Computed properties of Rb2HgSe2 (C2/m)

This crystal was modelled from Cs2HgPo2 (C2/m; itself a constructed crystal) by replacing Po by Se, then replacing Cs by Rb.

Method
We optimised the atoms and lattice with plane-wave r2SCAN in VASP, keeping the symmetry. We then ran G0W0@HSE06 (VASP) on the result. For comparison we relaxed it with PBEsol (VASP).

Computing times, on virtual CPUs of a shared Intel Xeon server
Method | k-points | One run
r2SCAN (VASP) | 5×5×6 | 4.1 min on 2 CPUs
PBEsol (VASP) | 5×5×6 | 2.5 min on 1 CPU
HSE06 (VASP) | 3×3×4 | 5.8 min on 8 CPUs
r2SCAN0 (VASP) | 3×3×3 | 3.5 min on 4 CPUs
G0W0@HSE06 (VASP) | 3×3×3 | 52 min on 16 CPUs
evGW0@r2SCAN (VASP) | 3×3×3 | 33 min on 16 CPUs
One run is the wall time to compute the 5-atom cell from scratch, at fixed geometry with those k-points, plus any analysis of its bands, orbitals and charges, which differs between methods. Semilocal runs correct the energies, forces and stresses of HSE06 (VASP) for a coarse k-mesh, and a single run's time leaves them out.

The G0W0@HSE06 gap is rough, as its basis and k-mesh aren't fully converged. Spin-orbit coupling is left out of the properties listed below, though the crystal holds Hg.

Properties
Method | Band gap (eV) | Formation energy (eV/atom) | Volume per atom (Å³) | Harmonic-mean electron mass (m_e)
r2SCAN | 1.86 | −0.986 | 39.61 | 0.376
G0W0@HSE06 | 3.40 | n/a | n/a | n/a
PBEsol | 1.45 | −0.811 | 38.14 | 0.338

In r2SCAN the gap is direct; the valence edge is mainly Se p; the conduction edge is mainly Se p and Hg d. The self-consistent evGW0@r2SCAN in the program VASP gives a band gap of 3.46 eV. r2SCAN in the program GPAW has no result, as its relaxation didn't settle in 14 steps. OptPBE-vdW in the program VASP has no result, as it relaxes the crystal to another structure.

Stability
At 0 K, PBEsol finds almost no stiffness against one strain.

Structure
The crystal is monoclinic (C2/m). Its primitive cell in extended XYZ format, in Å:
5
Lattice="-6.5242 -5.1243 4.6314 -8.2953 -0.1112 4.6314 -0.1917 -0.0677 -4.6206" pbc="T T T"
Rb -5.015 -1.772 2.323
Rb -9.996 -3.531 2.32
Hg 0 0 0
Se -2.302 -0.813 -0.019
Se -12.709 -4.49 4.661